Relaxed structures: P42/mnm CoGa3(100) on P63/mmc Ta4AlC3(0001)

3 cells of CoGa3(100) on 14 of Ta4AlC3(0001), with [010] along [11-20]; the film is strained by +4.5% and −3.9% in the plane and +0.1% along its normal. The learned potential PET-MAD placed the film on the substrate, for up to three pairs of terminations. DFT then relaxed up to 6 Å on each side of the interface, with the rest of the substrate held and the rest of the film rigid, and the same atoms of each slab alone.

The interface (14 Al, 42 C, 24 Co, 72 Ga and 56 Ta atoms), relaxed in r2SCAN+rVV10:
208
Lattice="-6.2369 0 0 1.5592 -18.9046 0 0 0 38.4" pbc="T T F"
Al -3.118 -18.009 7.618
Al 0 -18.009 7.618
Al -4.677 -15.308 7.618
Al -1.559 -15.308 7.618
Al -3.118 -12.607 7.618
Al 0 -12.607 7.618
Al -4.677 -9.907 7.618
Al -1.559 -9.907 7.618
Al -3.118 -7.206 7.618
Al 0 -7.206 7.618
Al -4.677 -4.505 7.618
Al -1.559 -4.505 7.618
Al -3.118 -1.805 7.618
Al 0 -1.805 7.618
Ta -1.563 -18.901 9.812
Ta 1.555 -18.901 9.812
Ta -3.122 -16.2 9.812
Ta -0.004 -16.2 9.812
Ta -4.681 -13.5 9.812
Ta -1.563 -13.5 9.812
Ta -3.122 -10.799 9.812
Ta -0.004 -10.799 9.812
Ta -4.681 -8.098 9.812
Ta -1.563 -8.098 9.812
Ta -3.122 -5.397 9.812
Ta -0.004 -5.397 9.812
Ta -4.681 -2.697 9.812
Ta -1.563 -2.697 9.812
C -4.68 -17.103 11.005
C -1.561 -17.103 11.005
C -3.12 -14.403 11.005
C -0.002 -14.403 11.005
C -4.68 -11.702 11.005
C -1.561 -11.702 11.005
C -3.12 -9.001 11.005
C -0.002 -9.001 11.005
C -4.68 -6.301 11.005
C -1.561 -6.301 11.005
C -3.121 -3.6 11.005
C -0.002 -3.6 11.005
C -4.68 -0.899 11.005
C -1.561 -0.899 11.005
Ta -3.12 -18.006 12.291
Ta -0.001 -18.006 12.291
Ta -4.679 -15.305 12.291
Ta -1.56 -15.305 12.291
Ta -3.12 -12.604 12.291
Ta -0.001 -12.604 12.291
Ta -4.679 -9.904 12.291
Ta -1.56 -9.904 12.291
Ta -3.12 -7.203 12.291
Ta -0.001 -7.203 12.291
Ta -4.679 -4.502 12.291
Ta -1.56 -4.502 12.291
Ta -3.12 -1.802 12.291
Ta -0.001 -1.802 12.291
C -1.555 -18.902 13.623
C -3.121 -16.208 13.621
C -0.003 -16.209 13.619
C -4.685 -13.502 13.61
C -1.571 -13.499 13.613
C -3.126 -10.8 13.611
C -0.009 -10.799 13.613
C -4.682 -8.105 13.608
C -1.565 -8.1 13.61
C -3.118 -5.408 13.609
C 0 -5.404 13.615
C -4.672 -2.699 13.611
C -1.553 -2.695 13.616
C -6.233 -0.003 13.622
Ta -4.687 -11.705 14.943
Ta -1.574 -11.711 14.945
Ta -0.014 -8.986 14.948
Ta -3.107 -3.613 14.937
Ta 0.008 -3.597 14.947
Ta -4.686 -17.105 14.958
Ta -1.555 -17.116 14.968
Ta -3.129 -14.385 14.952
Ta -0.021 -14.39 14.964
Ta -3.118 -8.987 14.961
Ta -4.68 -6.305 14.957
Ta -1.544 -6.314 14.965
Ta -4.664 -0.898 14.973
Ta -1.555 -0.906 14.974
C -3.104 -18.028 16.238
C -4.702 -15.314 16.203
C -1.574 -15.267 16.219
C -3.135 -12.595 16.243
C -0.02 -12.607 16.23
C -4.707 -9.861 16.186
C -1.554 -9.868 16.233
C -4.654 -4.555 16.217
C -1.542 -4.501 16.209
C -0.008 -18.005 16.267
C -3.12 -7.234 16.254
C -0.017 -7.2 16.257
C -3.103 -1.796 16.258
C 0.031 -1.784 16.252
Ta -3.134 -16.2 17.361
Ta -0.023 -16.175 17.425
Ta -4.716 -13.545 17.419
Ta 0.007 -10.796 17.363
Ta -3.169 -10.745 17.376
Ta -4.725 -8.104 17.433
Ta -3.062 -5.439 17.384
Ta 0.012 -5.386 17.434
Ta -4.671 -2.764 17.353
Ta -1.514 -2.723 17.395
Ta -4.675 -18.884 17.467
Ta -1.587 -13.473 17.466
Ta -1.564 -8.089 17.506
Ta -3.11 -0.013 17.541
Co -4.769 -16.07 19.433
Ga -1.588 -10.926 19.506
Ga -4.526 -5.621 19.531
Ga -3.083 -17.704 19.621
Ga -2.975 -14.615 19.557
Ga -3.974 -11.999 19.566
Co 0.792 -9.909 19.565
Ga -3.31 -8.798 19.617
Co 0.034 -3.401 19.592
Ga -4.686 -1.493 19.592
Ga -2.518 -3.853 19.658
Ga -1.289 -1.159 19.705
Ga -0.088 -14.266 19.774
Ga -0.267 -17.495 19.911
Ga -0.574 -8.173 20.34
Ga -0.631 -5.507 20.45
Co -2.622 -6.726 20.63
Co -1.943 -13.008 20.825
Co -3.203 -0.194 20.844
Ga 0.118 -11.672 21.026
Ga -4.566 -3.611 21.412
Ga -4.198 -16.189 21.687
Ga -4.496 -9.757 21.714
Ga -0.935 -2.832 21.677
Ga -4.129 -13.331 21.774
Ga -5.339 -0.161 21.809
Ga -4.653 -6.689 21.868
Ga -1.773 -14.73 22.476
Ga -2.418 -8.311 22.523
Ga -2.449 -5.144 22.549
Ga -1.427 -17.677 22.607
Co -0.636 -6.839 22.572
Co -1.201 -0.579 22.645
Co -0.06 -13.162 22.739
Ga -2.151 -11.61 22.683
Ga -3.214 -1.778 22.655
Ga 0.351 -5.035 23.71
Ga 1.403 -17.735 23.846
Co -2.93 -16.268 23.804
Ga -4.95 -14.719 23.842
Ga -5.271 -11.437 23.837
Co -3.426 -9.973 23.811
Ga -5.499 -8.365 23.826
Co -3.977 -3.695 23.801
Ga -5.943 -2.036 23.857
Ga -0.794 -16.241 24.778
Ga -1.05 -13.094 24.782
Ga -1.314 -9.939 24.778
Ga -1.57 -6.792 24.782
Ga -1.833 -3.638 24.778
Ga -2.09 -0.491 24.782
Ga -2.838 -17.776 25.732
Co -4.891 -16.195 25.698
Ga -3.036 -14.721 25.694
Ga -3.358 -11.475 25.732
Co -5.411 -9.894 25.698
Ga -3.555 -8.419 25.694
Ga -3.878 -5.173 25.732
Co -5.931 -3.592 25.698
Ga -4.075 -2.118 25.694
Ga 0.024 -14.63 26.921
Co -2.013 -13.048 26.913
Ga -0.495 -8.329 26.921
Co -2.533 -6.746 26.913
Ga -1.015 -2.027 26.921
Co -3.053 -0.445 26.913
Ga 0.301 -17.848 26.952
Ga -0.219 -11.547 26.952
Ga -0.738 -5.245 26.952
Ga -3.863 -16.267 27.794
Ga -4.383 -9.965 27.794
Ga -4.903 -3.663 27.794
Ga -4.13 -13.011 27.894
Ga -4.65 -6.71 27.894
Ga -5.17 -0.408 27.894
Co -0.037 -13.141 28.754
Co -0.557 -6.84 28.754
Co -1.077 -0.538 28.754
Ga -1.976 -14.474 28.883
Ga -2.496 -8.173 28.883
Ga -3.016 -1.871 28.883
Ga -1.441 -17.928 29.13
Ga -1.961 -11.627 29.13
Ga -2.48 -5.325 29.13
Co -3.021 -16.268 29.875
Co -3.541 -9.966 29.875
Co -4.06 -3.665 29.875
Ga -4.968 -14.821 30.003
Ga -5.488 -8.519 30.003
Ga -6.008 -2.218 30.003
Ga -4.729 -17.823 30.06
Ga -5.249 -11.522 30.06
Ga -5.769 -5.22 30.06
Ga -0.965 -15.854 30.884
Ga -1.484 -9.552 30.884
Ga -2.004 -3.251 30.884

The strained slab of P42/mnm CoGa3(100) alone (24 Co and 72 Ga atoms), relaxed in r2SCAN+rVV10:
96
Lattice="-6.2369 0 0 1.5592 -18.9046 0 0 0 25.6" pbc="T T F"
Ga -0.672 -16.71 6.626
Ga -1.192 -10.409 6.626
Ga -1.712 -4.107 6.627
Ga -3.263 -14.633 7.491
Ga -3.783 -8.331 7.491
Ga -4.302 -2.029 7.491
Ga -2.942 -17.607 7.557
Ga -3.462 -11.306 7.557
Ga -3.982 -5.004 7.557
Co 1.319 -16.194 7.695
Co 0.799 -9.893 7.695
Co 0.279 -3.591 7.695
Ga -0.281 -14.534 8.336
Ga -0.801 -8.232 8.336
Ga -1.321 -1.93 8.337
Ga 0.302 -18.025 8.645
Ga -0.218 -11.724 8.646
Ga -0.737 -5.422 8.645
Co -2.174 -13.063 8.785
Co -2.694 -6.761 8.785
Co -3.214 -0.46 8.785
Ga -4.316 -13.183 9.647
Ga -4.836 -6.881 9.647
Ga -5.356 -0.579 9.647
Ga -4.092 -16.221 9.777
Ga -4.612 -9.919 9.777
Ga -5.132 -3.618 9.777
Ga -1.676 -17.877 10.627
Ga -1.971 -14.611 10.588
Co -0.178 -13.1 10.64
Ga -2.196 -11.576 10.627
Ga -2.491 -8.31 10.588
Co -0.698 -6.798 10.64
Ga -2.716 -5.274 10.627
Ga -3.011 -2.008 10.588
Co -1.217 -0.497 10.64
Co -2.967 -16.284 11.832
Co -3.487 -9.983 11.832
Co -4.006 -3.681 11.832
Ga 1.427 -17.782 11.88
Ga 1.208 -14.658 11.855
Ga 0.907 -11.481 11.88
Ga 0.688 -8.357 11.855
Ga 0.388 -5.179 11.88
Ga 0.169 -2.055 11.855
Ga -0.837 -16.239 12.794
Ga -1.094 -13.092 12.798
Ga -1.357 -9.937 12.794
Ga -1.613 -6.791 12.798
Ga -1.877 -3.636 12.794
Ga -2.133 -0.489 12.798
Ga -2.882 -17.774 13.748
Co 1.302 -16.194 13.714
Ga -3.079 -14.719 13.71
Ga -3.401 -11.473 13.748
Co 0.783 -9.892 13.714
Ga -3.598 -8.418 13.71
Ga -3.921 -5.171 13.748
Co 0.263 -3.59 13.714
Ga -4.118 -2.116 13.71
Ga -0.019 -14.628 14.937
Co -2.056 -13.046 14.929
Ga -0.539 -8.327 14.937
Co -2.576 -6.745 14.929
Ga -1.058 -2.025 14.937
Co -3.096 -0.443 14.929
Ga 0.258 -17.846 14.968
Ga -0.262 -11.545 14.968
Ga -0.782 -5.243 14.968
Ga -3.907 -16.265 15.81
Ga -4.426 -9.963 15.81
Ga -4.946 -3.662 15.81
Ga -4.173 -13.009 15.91
Ga -4.693 -6.708 15.91
Ga -5.213 -0.406 15.91
Co -0.08 -13.139 16.77
Co -0.6 -6.838 16.77
Co -1.12 -0.536 16.77
Ga -2.019 -14.473 16.899
Ga -2.539 -8.171 16.899
Ga -3.059 -1.869 16.899
Ga -1.484 -17.927 17.146
Ga -2.004 -11.625 17.146
Ga -2.523 -5.324 17.146
Co -3.064 -16.266 17.891
Co -3.584 -9.965 17.891
Co -4.104 -3.663 17.891
Ga -5.011 -14.819 18.019
Ga -5.531 -8.518 18.019
Ga -6.051 -2.216 18.019
Ga 1.464 -17.821 18.076
Ga 0.945 -11.52 18.076
Ga 0.425 -5.218 18.076
Ga -1.008 -15.852 18.9
Ga -1.528 -9.551 18.9
Ga -2.047 -3.249 18.9

The interface (14 Al, 42 C, 24 Co, 72 Ga and 56 Ta atoms), relaxed in r2SCAN+rVV10:
208
Lattice="-6.2369 0 0 1.5592 -18.9046 0 0 0 38.4" pbc="T T F"
Al -3.118 -18.009 7.559
Al 0 -18.009 7.559
Al -4.677 -15.308 7.559
Al -1.559 -15.308 7.559
Al -3.118 -12.607 7.559
Al 0 -12.607 7.559
Al -4.677 -9.907 7.559
Al -1.559 -9.907 7.559
Al -3.118 -7.206 7.559
Al 0 -7.206 7.559
Al -4.677 -4.505 7.559
Al -1.559 -4.505 7.559
Al -3.118 -1.805 7.559
Al 0 -1.805 7.559
Ta -1.563 -18.901 9.752
Ta 1.555 -18.901 9.752
Ta -3.122 -16.2 9.752
Ta -0.004 -16.2 9.752
Ta -4.681 -13.5 9.752
Ta -1.563 -13.5 9.752
Ta -3.122 -10.799 9.752
Ta -0.004 -10.799 9.752
Ta -4.681 -8.098 9.752
Ta -1.563 -8.098 9.752
Ta -3.122 -5.397 9.752
Ta -0.004 -5.397 9.752
Ta -4.681 -2.697 9.752
Ta -1.563 -2.697 9.752
C -4.68 -17.103 10.945
C -1.561 -17.103 10.945
C -3.12 -14.403 10.945
C -0.002 -14.403 10.945
C -4.68 -11.702 10.945
C -1.561 -11.702 10.945
C -3.12 -9.001 10.945
C -0.002 -9.001 10.945
C -4.68 -6.301 10.945
C -1.561 -6.301 10.945
C -3.121 -3.6 10.945
C -0.002 -3.6 10.945
C -4.68 -0.899 10.945
C -1.561 -0.899 10.945
Ta -3.12 -18.006 12.232
Ta -0.001 -18.006 12.232
Ta -4.679 -15.305 12.232
Ta -1.56 -15.305 12.232
Ta -3.12 -12.604 12.232
Ta -0.001 -12.604 12.232
Ta -4.679 -9.904 12.232
Ta -1.56 -9.904 12.232
Ta -3.12 -7.203 12.232
Ta -0.001 -7.203 12.232
Ta -4.679 -4.502 12.232
Ta -1.56 -4.502 12.232
Ta -3.12 -1.802 12.232
Ta -0.001 -1.802 12.232
C -1.567 -13.493 13.549
C -3.115 -5.402 13.546
C 0.003 -5.405 13.546
C -1.556 -2.697 13.547
C 1.557 -18.901 13.566
C -3.126 -16.208 13.558
C -0.007 -16.203 13.56
C -4.689 -13.493 13.552
C -3.121 -10.802 13.56
C -0.003 -10.8 13.562
C -4.677 -8.106 13.555
C -1.559 -8.113 13.551
C -4.675 -2.688 13.555
C -3.118 0.002 13.56
Ta -4.681 -17.106 14.906
Ta -1.579 -17.103 14.902
Ta -3.133 -14.381 14.892
Ta -0.01 -14.376 14.891
Ta -4.686 -11.705 14.898
Ta -1.551 -11.707 14.903
Ta -3.126 -8.988 14.907
Ta 0.016 -8.991 14.915
Ta -4.667 -6.313 14.9
Ta -1.557 -6.307 14.877
Ta -3.118 -3.596 14.877
Ta 0.017 -3.612 14.866
Ta -4.679 -0.885 14.92
Ta -1.558 -0.881 14.91
C -4.69 -15.259 16.145
C -1.604 -15.303 16.135
C -4.672 -4.482 16.141
C -1.534 -4.545 16.116
C -3.119 -17.994 16.226
C -0.01 -18.023 16.187
C -3.125 -12.608 16.174
C -0.01 -12.588 16.218
C -4.679 -9.881 16.198
C -1.549 -9.881 16.167
C -3.126 -7.205 16.181
C 0.014 -7.213 16.168
C -3.123 -1.802 16.175
C 0.01 -1.783 16.162
Ta -0.03 -16.172 17.276
Ta -3.11 -10.803 17.334
Ta -3.111 -5.385 17.311
Ta 0.046 -5.425 17.334
Ta -1.548 -2.774 17.264
Ta -3.164 -16.166 17.369
Ta -4.689 -13.484 17.387
Ta -1.599 -13.529 17.384
Ta 0 -10.778 17.423
Ta -4.675 -8.096 17.438
Ta -1.583 -8.076 17.356
Ta -4.673 -2.724 17.378
Ta -3.13 -0.023 17.43
Ta 1.558 -18.902 17.456
Co -1.636 -15.994 19.278
Co -2.379 -9.433 19.27
Co -2.998 -3.026 19.309
Ga -1.469 -4.913 19.443
Ga 0.117 -17.59 19.5
Ga 0.113 -14.515 19.462
Ga -1.524 -11.705 19.495
Ga -1.189 -1.564 19.496
Ga -0.17 -8.583 19.582
Ga -4.633 -4.605 19.634
Ga -4.452 -10.51 19.724
Ga -3.151 -17.599 19.875
Ga -3.146 -13.946 19.86
Ga -3.671 -7.476 19.993
Ga -4.462 -1.318 19.954
Co 0.886 -12.613 20.401
Co 0.35 -6.367 20.394
Co -0.11 -0.07 20.734
Ga -1.159 -15.959 21.493
Ga -1.753 -9.782 21.46
Ga -1.732 -6.474 21.486
Ga -2.28 -3.366 21.475
Ga -2.305 -0.14 21.531
Ga -1.105 -12.643 21.734
Ga 1.045 -14.276 22.209
Ga -5.153 -11.075 22.216
Ga 0.556 -8.07 22.178
Ga -5.745 -4.887 22.232
Co -3.366 -12.853 22.307
Co -3.903 -6.549 22.33
Ga 0.059 -1.767 22.307
Ga -4.76 -17.438 22.396
Co -4.408 -0.192 22.391
Co 0.053 -15.945 23.541
Ga -2.013 -14.4 23.511
Co -0.489 -9.689 23.524
Ga -2.52 -8.126 23.484
Co -0.98 -3.421 23.507
Ga -3.059 -1.808 23.531
Ga -1.803 -17.448 23.595
Ga -2.384 -11.164 23.604
Ga -2.858 -4.883 23.564
Ga -4.052 -15.937 24.478
Ga -4.308 -12.79 24.483
Ga -4.572 -9.636 24.478
Ga -4.828 -6.489 24.483
Ga -5.091 -3.334 24.478
Ga -5.348 -0.187 24.483
Ga 0.11 -17.483 25.437
Co -1.913 -15.897 25.429
Ga -0.082 -14.406 25.389
Ga -0.41 -11.182 25.437
Co -2.433 -9.596 25.429
Ga -0.601 -8.105 25.389
Ga -0.93 -4.88 25.437
Co -2.952 -3.294 25.429
Ga -1.121 -1.803 25.389
Ga -3.222 -14.306 26.622
Co 0.963 -12.748 26.619
Ga -3.742 -8.004 26.622
Co 0.443 -6.447 26.619
Ga -4.261 -1.703 26.622
Co -0.076 -0.145 26.619
Ga -2.963 -17.548 26.678
Ga -3.483 -11.246 26.678
Ga -4.003 -4.945 26.678
Ga -0.908 -15.969 27.512
Ga -1.428 -9.668 27.512
Ga -1.947 -3.366 27.512
Ga -1.154 -12.716 27.617
Ga -1.674 -6.414 27.617
Ga -2.194 -0.113 27.617
Ga 1.022 -14.242 28.533
Co -3.3 -12.841 28.49
Ga 0.502 -7.94 28.533
Co -3.82 -6.54 28.49
Ga -0.018 -1.639 28.533
Co -4.339 -0.238 28.49
Ga -4.75 -17.63 28.803
Ga -5.27 -11.328 28.803
Ga -5.79 -5.027 28.803
Co -0.039 -15.979 29.577
Co -0.559 -9.678 29.577
Co -1.079 -3.376 29.577
Ga -1.962 -14.547 29.723
Ga -2.482 -8.246 29.723
Ga -3.002 -1.944 29.723
Ga -1.749 -17.494 29.819
Ga -2.269 -11.193 29.819
Ga -2.788 -4.891 29.819
Ga -4.26 -15.645 30.707
Ga -4.78 -9.344 30.707
Ga -5.299 -3.042 30.707
Ga -4.171 -13.012 30.915
Ga -4.691 -6.711 30.915
Ga -5.21 -0.409 30.915

The strained slab of P42/mnm CoGa3(100) alone (24 Co and 72 Ga atoms), relaxed in r2SCAN+rVV10:
96
Lattice="-6.2369 0 0 1.5592 -18.9046 0 0 0 25.6" pbc="T T F"
Ga -0.171 -14.276 6.933
Ga -0.69 -7.975 6.931
Ga -1.211 -1.672 6.933
Ga 0.008 -17.391 7.131
Co -1.77 -15.856 7.14
Ga -0.512 -11.089 7.132
Co -2.29 -9.554 7.14
Ga -1.032 -4.787 7.133
Co -2.81 -3.253 7.141
Ga -3.457 -14.226 7.802
Ga -3.979 -7.925 7.799
Ga -4.497 -1.623 7.801
Ga -3.093 -17.567 7.906
Ga -3.613 -11.265 7.906
Ga -4.132 -4.964 7.908
Co 0.822 -12.694 8.22
Co 0.302 -6.393 8.22
Co -0.218 -0.091 8.22
Ga -1.347 -12.874 9.126
Ga -1.868 -6.577 9.123
Ga -2.386 -0.272 9.126
Ga -1.186 -15.918 9.283
Ga -1.706 -9.617 9.283
Ga -2.226 -3.314 9.283
Ga 0.993 -14.277 10.032
Co -3.457 -12.763 10.049
Ga 0.474 -7.976 10.032
Co -3.978 -6.462 10.049
Ga -0.046 -1.674 10.032
Co -4.497 -0.16 10.049
Ga 1.332 -17.528 10.091
Ga 0.813 -11.226 10.091
Ga 0.291 -4.926 10.091
Ga -1.846 -17.468 11.332
Co 0.004 -15.953 11.286
Ga -2.082 -14.311 11.314
Ga -2.366 -11.166 11.332
Co -0.516 -9.652 11.286
Ga -2.602 -8.009 11.315
Ga -2.886 -4.865 11.331
Co -1.035 -3.35 11.286
Ga -3.122 -1.708 11.315
Ga -4.096 -15.905 12.225
Ga -4.353 -12.759 12.23
Ga -4.616 -9.604 12.225
Ga -4.873 -6.457 12.23
Ga -5.136 -3.303 12.225
Ga -5.392 -0.156 12.23
Ga -0.126 -14.374 13.136
Ga -0.646 -8.073 13.136
Ga -1.166 -1.771 13.136
Ga 0.065 -17.452 13.184
Co -1.958 -15.866 13.175
Ga -0.455 -11.15 13.184
Co -2.477 -9.564 13.175
Ga -0.974 -4.849 13.184
Co -2.997 -3.263 13.175
Ga -3.008 -17.516 14.425
Ga -3.267 -14.274 14.369
Co 0.919 -12.717 14.366
Ga -3.527 -11.214 14.425
Ga -3.786 -7.973 14.369
Co 0.399 -6.415 14.366
Ga -4.047 -4.913 14.425
Ga -4.306 -1.671 14.369
Co -0.121 -0.114 14.366
Ga -0.952 -15.937 15.259
Ga -1.472 -9.636 15.259
Ga -1.992 -3.334 15.259
Ga -1.199 -12.684 15.364
Ga -1.719 -6.383 15.364
Ga -2.238 -0.081 15.364
Co -3.345 -12.81 16.237
Co -3.864 -6.508 16.237
Co -4.384 -0.207 16.237
Ga 0.977 -14.21 16.28
Ga 0.457 -7.909 16.28
Ga -0.062 -1.607 16.28
Ga 1.442 -17.598 16.55
Ga 0.922 -11.297 16.55
Ga 0.402 -4.995 16.55
Co -0.084 -15.948 17.324
Co -0.604 -9.646 17.324
Co -1.123 -3.345 17.324
Ga -2.007 -14.516 17.47
Ga -2.527 -8.214 17.47
Ga -3.047 -1.913 17.47
Ga -1.794 -17.462 17.566
Ga -2.313 -11.161 17.566
Ga -2.833 -4.859 17.566
Ga -4.305 -15.613 18.454
Ga -4.824 -9.312 18.454
Ga -5.344 -3.01 18.454
Ga -4.215 -12.981 18.662
Ga -4.735 -6.679 18.662
Ga -5.255 -0.378 18.662

The interface (14 Al, 42 C, 24 Co, 72 Ga and 56 Ta atoms), relaxed in r2SCAN+rVV10:
208
Lattice="-6.2369 0 0 1.5592 -18.9046 0 0 0 35.84" pbc="T T F"
Al -3.118 -18.009 6.518
Al 0 -18.009 6.518
Al -4.677 -15.308 6.518
Al -1.559 -15.308 6.518
Al -3.118 -12.607 6.518
Al 0 -12.607 6.518
Al -4.677 -9.907 6.518
Al -1.559 -9.907 6.518
Al -3.118 -7.206 6.518
Al 0 -7.206 6.518
Al -4.677 -4.505 6.518
Al -1.559 -4.505 6.518
Al -3.118 -1.805 6.518
Al 0 -1.805 6.518
Ta -1.563 -18.901 8.712
Ta 1.555 -18.901 8.712
Ta -3.122 -16.2 8.712
Ta -0.004 -16.2 8.712
Ta -4.681 -13.5 8.712
Ta -1.563 -13.5 8.712
Ta -3.122 -10.799 8.712
Ta -0.004 -10.799 8.712
Ta -4.681 -8.098 8.712
Ta -1.563 -8.098 8.712
Ta -3.122 -5.397 8.712
Ta -0.004 -5.397 8.712
Ta -4.681 -2.697 8.712
Ta -1.563 -2.697 8.712
C -4.68 -17.103 9.905
C -1.561 -17.103 9.905
C -3.12 -14.403 9.905
C -0.002 -14.403 9.905
C -4.68 -11.702 9.905
C -1.561 -11.702 9.905
C -3.12 -9.001 9.905
C -0.002 -9.001 9.905
C -4.68 -6.301 9.905
C -1.561 -6.301 9.905
C -3.121 -3.6 9.905
C -0.002 -3.6 9.905
C -4.68 -0.899 9.905
C -1.561 -0.899 9.905
Ta -3.12 -18.006 11.191
Ta -0.001 -18.006 11.191
Ta -4.679 -15.305 11.191
Ta -1.56 -15.305 11.191
Ta -3.12 -12.604 11.191
Ta -0.001 -12.604 11.191
Ta -4.679 -9.904 11.191
Ta -1.56 -9.904 11.191
Ta -3.12 -7.203 11.191
Ta -0.001 -7.203 11.191
Ta -4.679 -4.502 11.191
Ta -1.56 -4.502 11.191
Ta -3.12 -1.802 11.191
Ta -0.001 -1.802 11.191
C -3.12 -16.213 12.507
C 0 -16.212 12.509
C -4.675 -13.501 12.501
C -1.555 -13.499 12.5
C -3.118 -10.801 12.51
C -0.002 -10.796 12.512
C -4.682 -8.094 12.52
C -1.565 -8.095 12.518
C -3.12 -5.395 12.526
C -0.002 -5.398 12.526
C -4.678 -2.702 12.528
C -1.564 -2.701 12.525
C -3.122 -0.009 12.518
C -0.003 -0.009 12.517
Ta -4.677 -17.115 13.846
Ta -1.556 -17.121 13.849
Ta -3.108 -14.4 13.82
Ta 0.003 -14.416 13.824
Ta -4.677 -11.693 13.841
Ta -1.554 -11.712 13.846
Ta -3.132 -9 13.846
Ta -0.009 -8.991 13.857
Ta -4.676 -6.301 13.878
Ta -1.568 -6.288 13.873
Ta -3.124 -3.6 13.878
Ta -0.003 -3.602 13.871
Ta -4.679 -0.898 13.88
Ta -1.565 -0.884 13.878
C -4.675 -15.305 15.066
C -1.528 -15.31 15.1
C -3.094 -12.616 15.104
C -0.007 -12.6 15.097
C -4.696 -9.914 15.102
C -1.582 -9.912 15.115
C 0.024 -7.195 15.149
C 0.009 -1.794 15.131
C -3.132 -18.02 15.152
C -0.017 -17.997 15.151
C -3.129 -7.193 15.167
C -4.678 -4.488 15.152
C -1.564 -4.494 15.179
C -3.123 -1.772 15.162
Ta -3.116 -16.172 16.23
Ta -4.674 -13.534 16.226
Ta 0.047 -16.178 16.301
Ta -1.539 -13.52 16.328
Ta -3.135 -10.811 16.281
Ta -0.015 -10.812 16.334
Ta -4.688 -8.158 16.339
Ta -1.536 -8.107 16.288
Ta 0.011 -5.421 16.338
Ta -1.542 -2.657 16.309
Ta -1.591 -18.865 16.375
Ta -3.144 -5.385 16.395
Ta -4.684 -2.671 16.374
Ta -0.049 -0.016 16.376
Ga -1.588 -16.574 18.346
Ga -3.294 -14.424 18.438
Ga 0.473 -12.637 18.434
Ga -1.57 -6.314 18.442
Ga -4.299 -17.119 18.507
Ga -2.045 -12.069 18.492
Ga -4.844 -10.209 18.546
Ga -2.362 -9.278 18.472
Ga -2.822 -3.314 18.482
Ga -4.543 -6.763 18.638
Ga -5.214 -4.224 18.625
Co -0.439 -2.296 18.641
Ga -4.744 -0.887 18.596
Co 0.577 -14.987 18.703
Co -0.11 -8.369 18.73
Ga -1.841 -0.43 18.929
Co -2.152 -18.156 20.017
Co -3.241 -5.248 19.954
Co -3.12 -10.844 20.094
Ga -1.201 -3.87 20.242
Ga -0.225 -16.457 20.351
Ga -0.848 -13.778 20.387
Ga -0.906 -9.924 20.428
Ga -4.633 -8.8 20.725
Ga -1.03 -7.341 20.669
Ga -4.279 -14.897 20.758
Ga -5.109 -11.798 20.823
Ga -4.375 -18.109 20.913
Ga -5.729 -1.951 20.874
Ga -5.348 -5.308 21.07
Ga -2.908 -12.97 21.804
Ga -3.418 -0.801 21.771
Co -0.92 -11.743 21.95
Ga -3.276 -6.783 21.899
Ga -3.305 -3.845 21.915
Co -0.252 -18.04 22.011
Ga -2.339 -16.616 21.95
Co -1.292 -5.418 22.002
Ga -2.876 -10.183 22.24
Ga 0.775 -16.321 23.119
Co -3.627 -14.886 23.063
Ga 0.591 -13.253 23.101
Ga 0.212 -10.01 23.082
Co -4.209 -8.519 23.146
Ga 0.088 -6.986 23.131
Ga -0.289 -3.69 23.139
Co -4.653 -2.288 23.075
Ga -0.438 -0.704 23.099
Ga -1.246 -17.982 24.086
Ga -1.509 -14.828 24.082
Ga -1.765 -11.681 24.086
Ga -2.029 -8.526 24.082
Ga -2.285 -5.379 24.086
Ga -2.548 -2.224 24.082
Ga -3.54 -16.372 25.037
Co 0.625 -14.78 25.002
Ga -3.745 -13.307 24.999
Ga -4.059 -10.07 25.037
Co 0.106 -8.478 25.002
Ga -4.264 -7.006 24.999
Ga -4.579 -3.769 25.037
Co -0.414 -2.177 25.002
Ga -4.784 -0.704 24.999
Co -2.188 -17.952 26.22
Ga -0.733 -13.213 26.217
Co -2.708 -11.651 26.22
Ga -1.253 -6.911 26.217
Co -3.227 -5.349 26.22
Ga -1.773 -0.61 26.217
Ga -0.441 -16.412 26.275
Ga -0.96 -10.111 26.275
Ga -1.48 -3.809 26.275
Ga -4.554 -14.83 27.074
Ga -5.074 -8.528 27.074
Ga -5.593 -2.227 27.074
Ga -4.285 -17.888 27.191
Ga -4.804 -11.587 27.191
Ga -5.324 -5.285 27.191
Co -0.234 -18.024 28.055
Co -0.754 -11.723 28.055
Co -1.273 -5.421 28.055
Ga -2.186 -16.465 28.52
Ga -2.514 -13.17 28.463
Ga -2.706 -10.163 28.52
Ga -3.033 -6.868 28.463
Ga -3.226 -3.861 28.52
Ga -3.553 -0.567 28.463
Co -3.89 -14.861 29.163
Ga 0.58 -13.317 29.2
Co -4.41 -8.559 29.163
Ga 0.06 -7.015 29.2
Co -4.93 -2.258 29.163
Ga -0.46 -0.714 29.2
Ga 0.748 -16.447 29.373
Ga 0.228 -10.145 29.373
Ga -0.292 -3.844 29.373
